Relaxed structures from a DFT study of an O vacancy near the interface of amorphous HfO2 on amorphous InGaZn4O7

They can include metastable forms and reference structures, such as a clean host or a free molecule. Learned potentials proposed many of the starting structures, and made any amorphous part.

A reaction's end (Ga11HHf40In11O156Zn44, charge +1), relaxed in r2SCAN:
263
Lattice="11 0 0 0 11 0 0 0 26.5684" pbc="T T T"
O 4.344 8.664 0.256
O 3.031 6.495 0.608
O 0.107 7.235 0.578
In 1.4 2.579 0.847
Zn 2.45 8.389 0.93
O 6.734 8.959 0.9
O 9.651 9.527 0.874
Zn 0.037 10.878 0.989
Zn 7.361 7.118 1.117
O 6.21 5.555 1.263
O 1.755 10.041 1.41
O 5.144 0.018 1.544
Zn 5.791 1.871 1.47
O 1.384 4.556 1.467
In 7.895 10.53 1.621
Zn 4.332 5.514 1.754
O 10.755 1.641 1.981
Zn 3.265 0.034 2.133
Zn 10.192 7.984 2.196
O 7.65 1.502 2.352
O 5.121 3.5 2.418
Zn 5.396 8.957 2.374
O 2.53 1.849 2.478
O 8.814 4.148 2.679
Zn 6.845 4.403 2.711
Ga 9.2 2.384 2.77
O 8.45 7.278 2.77
Zn 1.543 5.329 3.208
O 3.471 5.731 3.497
O 7.033 9.914 3.536
Zn 0.902 1.909 3.705
O 0.102 6.528 3.671
In 3.647 3.171 3.772
Ga 3.986 7.534 3.843
O 10.296 9.181 3.914
O 3.92 10.701 4.003
In 9.016 5.736 4.11
Zn 5.772 0.184 4.287
O 1.705 3.626 4.41
Zn 8.231 8.711 4.442
O 9.926 1.899 4.486
O 2.284 8.399 4.452
O 7.021 4.917 4.612
Zn 10.157 10.948 4.707
Ga 0.5 7.971 4.751
O 5.04 2.104 4.966
O 1.234 0.338 5.086
Ga 2.711 10.073 5.166
Zn 6.351 3.392 5.505
O 8.19 7.221 5.679
O 4.892 7.408 5.679
Zn 0.959 4.703 5.925
O 9.969 4.97 5.854
Zn 9.525 3.069 6.097
O 8.894 10.418 6.081
Zn 6.534 6.127 6.157
H 4.121 7.048 6.161
O 6.013 10.884 6.305
O 0.065 7.957 6.535
O 2.205 5.976 6.584
Zn 4.651 1.304 6.706
Ga 1.163 1.361 6.654
O 7.742 2.44 6.726
Zn 5.341 9.104 6.829
Ga 7.68 0.52 6.912
O 0.404 2.991 6.915
O 5.329 4.556 6.9
O 3.357 9.595 6.853
In 9.441 6.6 7.313
Zn 10.181 9.574 7.349
O 2.842 1.177 7.392
Zn 3.621 5.132 7.57
O 0.122 0.275 7.718
Zn 1.792 7.458 7.765
O 7.619 5.529 7.977
O 6.312 8.326 8.324
In 6.574 3.647 8.435
Ga 2.66 10.435 8.447
O 5.232 2.008 8.454
O 7.684 0.257 8.72
Zn 0.632 3.901 8.709
O 10.712 5.618 8.714
O 9.393 8.397 8.736
O 1.463 9.049 8.836
O 3.506 6.864 8.917
O 2.589 4.085 8.978
Zn 3.32 2.303 9.212
Ga 0.243 0.928 9.447
Zn 4.614 8.34 9.49
Zn 5.742 0.553 9.614
In 6.728 6.445 9.628
O 4.202 10.241 9.574
O 2.044 0.734 9.821
O 10.683 2.602 9.806
In 7.7 9.34 9.794
O 5.365 4.859 10.041
In 10.947 8.954 10.327
Zn 8.289 1.338 10.415
O 7.388 3.102 10.398
O 10.091 10.888 10.378
In 3.318 5.479 10.502
Ga 10.291 5.922 10.461
O 8.44 6.116 10.873
O 6.069 8 10.857
O 4.105 2.06 11.029
O 0.551 7.114 11.065
O 6.91 10.985 11.079
Zn 5.603 3.316 11.38
O 8.947 8.866 11.492
In 3.336 10.965 11.524
Zn 8.432 4.26 11.631
O 10.433 4.554 11.711
Zn 10.784 2.63 11.771
O 1.587 9.781 11.914
O 2.296 4.574 12.107
O 3.731 6.883 12.12
Zn 2.077 7.942 12.174
O 9.095 1.601 12.288
Zn 9.414 10.628 12.251
Zn 2.77 2.646 12.403
Zn 8.319 7.384 12.55
Ga 5.181 7.946 12.598
O 4.726 9.736 12.577
Zn 6.392 10.78 12.935
O 1.031 1.817 12.964
Zn 0.568 5.445 13.076
O 5.154 4.002 13.161
O 3.722 0.938 13.449
O 6.569 7.019 13.416
O 8.192 4.104 13.554
Zn 3.498 5.112 13.626
Zn 1.058 10.861 13.688
O 6.554 1.613 13.771
O 1.401 7.114 13.781
Ga 8.286 2.274 13.861
O 9.57 6.66 13.876
O 10.223 9.969 13.871
Zn 6.495 5.079 13.973
Zn 10.762 8.122 14.331
O 7.178 9.587 14.274
O 2.965 3.197 14.408
O 10.94 4.264 14.633
Zn 4.093 10.262 14.599
Hf 4.82 2.229 14.676
O 4.538 8.207 14.714
O 2.2 9.722 14.874
Hf 1.145 2.687 14.981
O 9.334 1.524 15.174
Hf 9.296 5.262 15.346
O 3.126 5.758 15.434
Hf 2.594 7.715 15.421
Hf 8.756 10.326 15.365
Hf 6.521 7.838 15.533
O 0.997 0.852 15.599
O 7.277 5.888 15.609
O 4.778 0.679 16.012
O 5.117 3.76 16.029
O 8.486 8.343 16.107
O 8.217 3.756 16.224
O 0.662 7.951 16.162
O 7.55 0.463 16.538
O 10.26 10.005 16.622
O 1.837 3.31 16.812
Hf 1.325 10.276 16.866
O 5.394 6.569 17.018
O 5.89 9.099 17.012
Hf 3.401 4.618 17.101
O 9.84 6.031 17.128
Hf 8.75 2.064 17.213
O 2.919 8.771 17.188
Hf 6.614 4.707 17.37
Hf 10.104 8.041 17.458
Hf 5.862 0.063 17.658
O 1.956 0.695 18.088
O 10.261 3.516 18.071
Hf 4.48 7.919 18.199
O 10.169 1.034 18.296
O 7.256 2.842 18.322
O 2.983 6.211 18.297
Hf 0.919 2.304 18.518
O 4.895 4.257 18.492
O 7.697 5.777 18.728
O 0.332 9.399 18.656
O 8.758 8.662 18.914
O 7.506 0.265 19.011
O 4.731 9.881 18.96
O 5.102 1.489 19.209
O 2.324 3.791 19.231
Hf 9.566 5.102 19.181
O 0.315 6.859 19.352
Hf 9.382 10.599 19.56
O 5.678 7.446 19.838
Hf 4.198 3.225 20.081
Hf 1.879 5.679 20.061
Hf 7.217 1.972 20.3
Hf 7.686 7.728 20.33
O 8.649 3.631 20.381
Hf 1.076 8.752 20.374
O 0.631 1.998 20.529
Hf 4.351 10.971 20.541
O 2.802 7.582 20.558
O 2.397 10.3 20.561
O 8.993 1.109 20.847
O 10.951 4.676 20.752
O 8.995 6.411 20.933
O 5.911 3.403 21.103
O 10.897 10.337 21.067
O 3.329 1.665 21.184
O 3.607 5.026 21.174
O 8.39 9.506 21.291
O 6.165 0.51 21.434
Hf 10.003 2.733 21.575
Hf 4.703 7.392 21.654
Hf 1.582 0.702 21.826
O 4.699 9.456 21.888
O 10.959 7.997 22.109
O 6.712 8.022 22.207
O 1.438 5.988 22.308
Hf 10.264 5.889 22.431
O 5.75 5.889 22.636
O 7.881 2.529 22.671
Hf 9.864 9.886 22.844
Hf 6.518 10.08 22.771
Hf 6.573 4.072 22.943
O 10.849 1.161 22.954
O 1.788 3.332 22.993
O 1.678 9.735 23.037
Hf 3.025 4.739 23.132
O 10.329 3.943 23.212
O 3.58 7.352 23.347
O 8.301 5.504 23.422
Hf 1.542 7.727 23.503
O 4.663 3.49 23.629
O 8.26 10.892 23.565
O 2.345 1.044 23.786
O 8.817 8.31 23.841
Hf 7.144 7.073 24.092
O 5.714 0.542 24.233
Hf 0.567 2.506 24.465
O 10.986 6.728 24.534
O 5.877 8.797 24.577
Hf 7.778 1.517 24.67
O 10.794 9.682 24.746
O 2.53 5.763 24.842
Hf 4.043 1.924 24.851
O 7.223 3.59 24.944
Zn 9.168 4.163 24.895
Hf 1.819 10.489 25.003
O 9.555 2.116 25.108
O 5.633 6.094 25.244
O 2.179 8.456 25.344
Hf 4.051 7.261 25.418
O 2.425 2.949 25.616
Hf 9.855 8.127 25.677
O 3.644 0.063 25.775
O 0.015 4.122 25.77
O 8.226 6.981 25.93
O 0.794 0.947 26.029
Hf 5.531 10.218 26.092
Zn 5.992 4.395 26.224
O 7.284 0.375 26.315
O 5.167 2.6 26.344
Hf 1.141 5.679 26.358

A reaction's end (Ga11HHf40In11O156Zn44, charge +1), relaxed in HSE06:
263
Lattice="11 0 0 0 11 0 0 0 26.5684" pbc="T T T"
O 4.357 8.666 0.188
O 0.066 7.203 0.562
O 2.975 6.58 0.666
In 1.512 2.522 0.84
O 6.806 8.964 0.811
Zn 2.436 8.465 0.883
O 9.708 9.517 0.851
Zn 0.093 10.874 0.996
Zn 7.369 7.092 1.09
Zn 5.939 1.781 1.398
O 1.369 4.496 1.427
O 6.121 5.599 1.352
O 1.76 10.041 1.548
O 5.164 10.966 1.505
In 7.97 10.505 1.552
O 10.883 1.639 1.993
Zn 4.428 6.318 2.019
Zn 3.319 0.022 2.157
Zn 10.193 7.952 2.181
O 7.842 1.416 2.299
Zn 5.521 9.109 2.356
O 2.649 1.847 2.463
O 5.443 3.208 2.588
O 8.886 4.123 2.683
Zn 6.9 4.418 2.707
Ga 9.313 2.369 2.757
O 8.467 7.231 2.763
H 4.753 7.783 2.897
Zn 1.517 5.212 3.158
O 7.05 9.908 3.509
O 3.482 5.557 3.618
Zn 1.016 1.835 3.705
In 3.767 3.212 3.683
O 0.129 6.463 3.69
O 10.307 9.141 3.918
O 4.007 10.442 3.964
In 9.059 5.684 4.123
Zn 5.779 0.158 4.357
O 1.782 3.555 4.381
Zn 8.208 8.636 4.384
O 10.008 1.859 4.484
O 7.103 4.851 4.643
O 2.261 8.226 4.588
Zn 10.164 10.917 4.714
Ga 0.432 7.921 4.775
O 5.005 2.027 5.007
Ga 3.459 6.79 5.025
O 1.32 0.256 5.077
Ga 2.768 9.944 5.156
Zn 6.36 3.318 5.466
O 8.302 7.173 5.654
O 5.04 7.33 5.737
Zn 1.014 4.599 5.876
O 10.042 4.917 5.867
Zn 9.566 3.014 6.091
Zn 6.545 6.106 6.103
O 8.918 10.394 6.098
O 2.382 5.97 6.37
O 6.016 10.81 6.352
Ga 1.212 1.287 6.64
O 0.129 7.894 6.585
O 7.771 2.382 6.721
Zn 4.686 1.28 6.754
Zn 5.354 8.953 6.772
Ga 7.686 0.467 6.929
O 0.488 2.938 6.906
O 5.351 4.463 6.889
O 3.301 9.464 6.886
In 9.465 6.544 7.321
O 2.871 1.093 7.407
Zn 10.189 9.536 7.364
Zn 3.738 5.188 7.641
O 0.131 0.255 7.709
Zn 1.918 7.593 7.696
O 7.629 5.508 7.973
In 6.599 3.624 8.409
O 6.334 8.308 8.367
O 5.248 1.995 8.493
Ga 2.675 10.432 8.474
O 7.692 0.228 8.737
Zn 0.639 3.857 8.71
O 10.712 5.568 8.719
O 9.396 8.364 8.742
O 3.461 6.863 8.881
O 1.457 9.085 8.882
O 2.603 4.111 8.952
Zn 3.331 2.315 9.22
Ga 0.255 0.897 9.44
Zn 4.63 8.323 9.495
Zn 5.747 0.511 9.615
In 6.746 6.435 9.612
O 4.197 10.223 9.602
O 2.054 0.755 9.831
O 10.689 2.568 9.801
In 7.702 9.321 9.801
O 5.337 4.89 10.01
In 10.921 8.937 10.321
Zn 8.265 1.341 10.422
O 7.37 3.116 10.388
O 10.107 10.87 10.382
In 3.299 5.498 10.508
Ga 10.29 5.911 10.453
O 8.441 6.107 10.863
O 6.076 7.97 10.864
O 4.084 2.076 11.046
O 0.526 7.117 11.065
O 6.92 10.97 11.088
Zn 5.574 3.345 11.359
O 8.939 8.855 11.484
In 3.328 10.975 11.54
Zn 8.433 4.258 11.629
O 10.432 4.548 11.702
Zn 10.771 2.619 11.764
O 1.586 9.816 11.941
O 3.707 6.945 12.045
O 2.302 4.602 12.114
Zn 2.049 7.968 12.177
Zn 9.404 10.621 12.241
O 9.079 1.605 12.286
Zn 2.758 2.663 12.412
Zn 8.304 7.375 12.544
Ga 5.168 7.955 12.578
O 4.718 9.743 12.578
Zn 6.369 10.795 12.94
O 1.024 1.84 12.973
Zn 0.531 5.465 13.086
O 5.143 4.022 13.16
O 6.545 7.037 13.424
O 3.728 0.943 13.457
O 8.177 4.109 13.551
Zn 3.476 5.088 13.662
Zn 1.038 10.87 13.699
O 6.542 1.625 13.779
O 1.388 7.133 13.784
Ga 8.27 2.283 13.856
O 9.561 6.661 13.879
O 10.194 9.981 13.876
Zn 6.49 5.092 13.976
Zn 10.741 8.134 14.343
O 7.164 9.605 14.287
O 2.955 3.195 14.417
O 10.92 4.275 14.645
Zn 4.071 10.27 14.612
Hf 4.811 2.239 14.683
O 4.512 8.213 14.72
O 2.181 9.738 14.9
Hf 1.126 2.697 14.982
O 9.299 1.54 15.182
Hf 9.278 5.276 15.363
Hf 2.571 7.728 15.428
Hf 8.738 10.343 15.376
O 3.095 5.769 15.452
Hf 6.504 7.86 15.528
O 0.966 0.867 15.6
O 7.266 5.909 15.613
O 4.769 0.701 16.021
O 5.098 3.783 16.035
O 8.472 8.36 16.11
O 8.192 3.78 16.235
O 0.64 7.962 16.167
O 7.536 0.477 16.554
O 10.244 10.016 16.624
O 1.813 3.325 16.808
Hf 1.304 10.291 16.871
O 5.387 6.586 17.019
O 5.871 9.116 17.009
Hf 3.377 4.631 17.122
O 9.819 6.048 17.145
Hf 8.726 2.086 17.221
O 2.9 8.778 17.196
Hf 6.589 4.729 17.372
Hf 10.085 8.062 17.465
Hf 5.848 0.08 17.665
O 1.929 0.718 18.079
O 10.238 3.527 18.064
Hf 4.474 7.941 18.19
O 10.141 1.052 18.302
O 7.239 2.87 18.329
O 2.975 6.231 18.313
Hf 0.899 2.324 18.51
O 4.877 4.269 18.494
O 7.673 5.813 18.746
O 0.312 9.416 18.652
O 8.742 8.681 18.926
O 7.487 0.293 19.016
O 4.731 9.893 18.966
O 5.092 1.5 19.216
O 2.315 3.812 19.209
Hf 9.535 5.104 19.19
O 0.321 6.894 19.366
Hf 9.356 10.621 19.565
O 5.637 7.443 19.844
Hf 4.179 3.241 20.086
Hf 1.865 5.7 20.065
Hf 7.191 1.988 20.309
Hf 7.657 7.707 20.304
O 8.637 3.635 20.382
Hf 1.058 8.769 20.372
O 0.611 2.016 20.519
O 2.386 10.318 20.55
Hf 4.343 10.982 20.547
O 2.768 7.587 20.602
O 10.936 4.693 20.738
O 8.966 1.123 20.86
O 8.986 6.416 20.92
O 5.889 3.423 21.108
O 10.868 10.348 21.058
O 3.311 1.677 21.16
O 3.568 5.013 21.187
O 8.344 9.522 21.3
O 6.147 0.522 21.436
Hf 9.992 2.738 21.571
Hf 4.682 7.407 21.671
Hf 1.567 0.721 21.808
O 4.703 9.459 21.887
O 10.936 8.007 22.095
O 6.705 7.994 22.176
O 1.407 5.989 22.326
Hf 10.242 5.893 22.426
O 7.837 2.543 22.683
O 5.702 5.903 22.682
Hf 6.557 10.056 22.729
Hf 9.846 9.889 22.837
O 10.843 1.171 22.952
O 1.736 3.333 22.989
Hf 6.534 4.087 22.962
O 1.662 9.742 22.989
Hf 2.978 4.732 23.141
O 10.285 3.954 23.194
O 8.266 5.509 23.403
O 3.545 7.344 23.364
Hf 1.512 7.748 23.485
O 4.619 3.499 23.626
O 8.253 10.899 23.577
O 2.375 1.044 23.738
O 8.797 8.316 23.834
Hf 7.123 7.078 24.1
O 5.706 0.578 24.235
Hf 0.526 2.528 24.475
O 10.975 6.741 24.511
O 5.938 8.841 24.515
Hf 7.749 1.544 24.647
O 10.801 9.661 24.706
Hf 4.05 1.916 24.845
Zn 9.116 4.184 24.892
O 2.526 5.735 24.886
Hf 1.819 10.508 24.932
O 7.159 3.61 24.967
O 9.525 2.141 25.105
O 5.625 6.133 25.291
O 2.157 8.484 25.32
Hf 3.995 7.228 25.43
O 2.391 2.938 25.583
O 10.976 4.158 25.726
Hf 9.852 8.116 25.651
O 3.629 0.053 25.751
O 8.243 6.941 25.909
O 0.798 0.929 26.004
Hf 5.54 10.214 26.043
O 7.245 0.438 26.322
Zn 5.885 4.416 26.303
O 5.098 2.612 26.375
Hf 1.119 5.658 26.371

A reaction's end (Ga11HHf40In11O156Zn44, charge +1), relaxed in HSE06:
263
Lattice="11 0 0 0 11 0 0 0 26.5684" pbc="T T T"
O 4.413 8.721 0.125
O 7.09 8.921 0.295
O 2.954 6.621 0.645
O 0.131 7.264 0.597
In 1.792 2.441 0.791
Zn 1.996 8.307 0.899
O 9.689 9.523 0.89
Zn 7.306 7.067 1.045
H 4.832 8.424 0.955
Zn 0.052 10.911 1.018
Zn 5.66 1.758 1.15
O 1.455 4.418 1.358
O 6.122 5.525 1.365
O 1.775 10.037 1.484
O 5.331 10.876 1.459
In 7.728 10.38 1.612
O 0.139 1.667 1.988
Zn 4.527 6.492 2.136
Zn 3.466 10.795 2.06
Zn 10.134 7.997 2.195
O 2.915 1.722 2.382
O 5.704 2.934 2.626
Zn 6.983 4.335 2.635
O 8.95 3.962 2.656
O 8.467 7.123 2.707
Ga 9.584 2.291 2.83
O 8.586 0.748 2.867
Zn 1.582 5.104 3.119
Zn 5.291 8.533 3.277
In 3.924 3.165 3.616
O 3.566 5.442 3.565
O 6.915 9.656 3.567
Zn 1.243 1.672 3.685
O 0.182 6.364 3.678
O 10.271 9.059 3.931
O 4.135 10.16 3.925
In 9.12 5.58 4.083
O 1.916 3.459 4.31
Zn 5.8 0.129 4.361
Zn 8.236 8.517 4.394
Zn 9.681 10.961 4.376
O 10.279 1.875 4.574
O 7.146 4.782 4.579
O 2.272 8.152 4.562
Ga 0.443 7.855 4.75
O 1.573 0.23 5.041
O 5.053 1.963 5.01
Ga 3.485 6.705 4.957
Ga 2.827 9.849 5.152
Zn 6.442 3.252 5.448
O 5.11 7.383 5.523
O 8.334 7.064 5.637
Zn 1.094 4.492 5.802
O 10.108 4.855 5.848
Zn 6.564 6.058 6.022
O 8.86 10.37 6.03
Zn 9.659 2.95 6.121
O 2.441 5.894 6.297
O 5.995 10.771 6.363
Ga 1.245 1.215 6.573
O 0.162 7.859 6.57
O 7.817 2.345 6.706
Zn 4.693 1.254 6.768
O 5.407 4.473 6.844
Zn 5.336 8.891 6.817
Ga 7.668 0.433 6.923
O 0.6 2.897 6.918
O 3.318 9.374 6.897
Zn 10.175 9.527 7.233
In 9.515 6.48 7.297
O 2.897 1.039 7.425
Zn 3.766 5.15 7.609
Zn 1.98 7.608 7.65
O 0.139 0.219 7.659
O 7.682 5.467 7.98
In 6.637 3.62 8.398
O 6.285 8.255 8.387
O 5.271 2.007 8.492
Ga 2.708 10.409 8.49
O 7.682 0.205 8.728
Zn 0.684 3.841 8.689
O 10.751 5.547 8.714
O 9.374 8.378 8.667
O 3.493 6.826 8.775
O 1.498 9.065 8.901
O 2.641 4.104 8.962
Zn 3.333 2.295 9.208
Ga 0.273 0.888 9.386
Zn 5.762 0.512 9.615
In 6.777 6.446 9.58
O 4.222 10.211 9.629
Zn 4.58 8.268 9.655
O 2.062 0.755 9.823
O 10.704 2.557 9.773
In 7.688 9.32 9.798
O 5.372 4.911 10.024
In 10.857 8.921 10.202
Zn 8.303 1.325 10.421
O 7.392 3.1 10.388
Ga 10.321 5.897 10.443
O 10.114 10.889 10.353
In 3.328 5.529 10.467
O 8.475 6.09 10.843
O 6.234 8.006 10.892
O 0.512 7.151 11.033
O 4.079 2.105 11.051
O 6.943 10.997 11.093
Zn 5.586 3.354 11.348
In 3.349 0.009 11.547
O 8.982 8.87 11.458
Zn 8.473 4.246 11.603
O 3.74 7.31 11.599
Zn 10.789 2.599 11.732
O 10.493 4.542 11.694
O 1.601 9.918 11.992
Zn 2.012 8.048 12.088
O 2.423 4.709 12.168
Zn 9.482 10.611 12.241
O 9.113 1.596 12.303
Zn 2.773 2.703 12.42
Zn 8.296 7.384 12.484
Ga 5.191 8.021 12.556
O 4.774 9.815 12.603
O 1.043 1.887 12.979
Zn 6.436 10.827 12.954
Zn 0.594 5.472 13.067
O 5.159 4.013 13.181
O 6.539 7.054 13.399
O 3.753 0.986 13.47
O 8.198 4.113 13.527
O 1.442 7.166 13.714
Zn 1.058 10.887 13.713
O 6.573 1.637 13.821
Zn 3.502 4.989 13.81
O 9.548 6.682 13.844
Ga 8.301 2.285 13.864
Zn 6.512 5.118 13.927
O 10.202 9.986 13.918
Zn 10.748 8.123 14.315
O 7.188 9.622 14.323
O 2.944 3.177 14.453
O 10.939 4.301 14.627
O 4.512 8.184 14.649
Zn 4.084 10.289 14.584
Hf 4.828 2.242 14.703
O 2.207 9.764 14.917
Hf 1.097 2.689 14.993
O 9.326 1.57 15.212
Hf 9.26 5.274 15.298
Hf 2.574 7.746 15.384
Hf 8.773 10.32 15.439
O 3.056 5.779 15.507
Hf 6.526 7.883 15.515
O 0.956 0.858 15.616
O 7.243 5.925 15.581
O 4.778 0.71 16.036
O 5.058 3.807 16.064
O 0.636 7.936 16.128
O 8.475 8.362 16.146
O 8.15 3.793 16.206
O 7.564 0.472 16.606
O 10.272 9.987 16.717
O 1.783 3.315 16.819
Hf 1.322 10.27 16.886
O 5.386 6.616 17.013
O 5.86 9.135 17.012
O 9.753 6.027 17.076
Hf 8.722 2.126 17.219
Hf 3.327 4.642 17.177
O 2.916 8.77 17.158
Hf 6.564 4.766 17.342
Hf 10.145 7.998 17.514
Hf 5.837 0.093 17.679
O 1.901 0.704 18.111
O 10.211 3.525 18.059
Hf 4.469 7.967 18.175
O 10.099 1.048 18.334
O 7.23 2.911 18.328
O 2.949 6.266 18.369
Hf 0.864 2.314 18.514
O 4.865 4.33 18.507
O 7.653 5.899 18.744
O 0.48 9.263 18.684
O 8.776 8.702 18.959
O 4.689 9.935 18.982
O 7.417 0.308 19.08
O 5.079 1.558 19.229
O 2.282 3.854 19.181
Hf 9.541 5.144 19.158
O 0.139 6.668 19.183
Hf 9.27 10.664 19.618
O 5.545 7.428 19.86
Hf 4.148 3.313 20.096
Hf 1.777 5.732 20.052
Hf 7.61 7.658 20.229
Hf 7.152 2.063 20.31
O 8.6 3.684 20.404
O 0.544 2.062 20.513
Hf 1.092 8.952 20.509
Hf 4.341 0.066 20.567
O 2.643 7.594 20.687
O 2.378 10.45 20.664
O 10.88 4.699 20.787
O 8.905 1.194 20.895
O 8.944 6.429 20.907
O 5.867 3.52 21.109
O 10.804 10.446 21.075
O 3.299 1.778 21.151
O 3.419 4.956 21.259
O 8.319 9.578 21.343
O 6.115 0.609 21.485
Hf 9.948 2.815 21.588
Hf 4.628 7.466 21.717
O 4.734 9.495 21.844
Hf 1.539 0.902 21.885
O 6.709 7.968 22.116
O 10.858 8.018 22.095
Hf 10.142 5.915 22.444
O 1.302 5.958 22.4
Hf 6.655 10.042 22.626
O 7.785 2.626 22.739
O 5.602 5.984 22.78
O 1.519 3.1 22.858
Hf 9.886 9.978 22.919
Hf 6.458 4.159 22.971
O 1.451 9.761 22.991
O 10.776 1.147 23.059
Hf 2.722 4.559 23.141
O 10.155 3.998 23.261
O 8.152 5.59 23.345
O 3.45 7.461 23.387
Hf 1.398 7.749 23.52
O 4.509 3.537 23.584
O 8.228 10.964 23.628
O 2.582 0.903 23.673
O 8.687 8.416 23.947
Hf 7.037 7.154 24.109
O 5.707 0.763 24.342
O 5.92 8.978 24.364
Hf 7.728 1.664 24.65
Hf 0.242 2.617 24.583
O 10.877 6.808 24.55
Hf 4.022 1.92 24.777
O 2.416 5.732 24.849
O 10.77 9.651 24.8
Hf 1.827 10.534 24.948
O 7.06 3.699 25.007
Zn 8.892 4.689 25.132
O 9.452 2.113 25.316
O 2.154 8.533 25.336
O 2.199 3.043 25.385
O 5.588 6.279 25.365
Hf 3.854 7.194 25.407
Hf 9.704 8.184 25.735
O 3.644 0.101 25.821
O 10.738 4.301 25.765
O 8.328 6.618 25.869
O 0.825 0.956 25.99
Hf 5.64 10.302 25.962
Zn 5.766 4.486 26.313
O 4.721 2.832 26.419
Hf 1.057 5.618 26.384
O 7.161 0.721 26.485
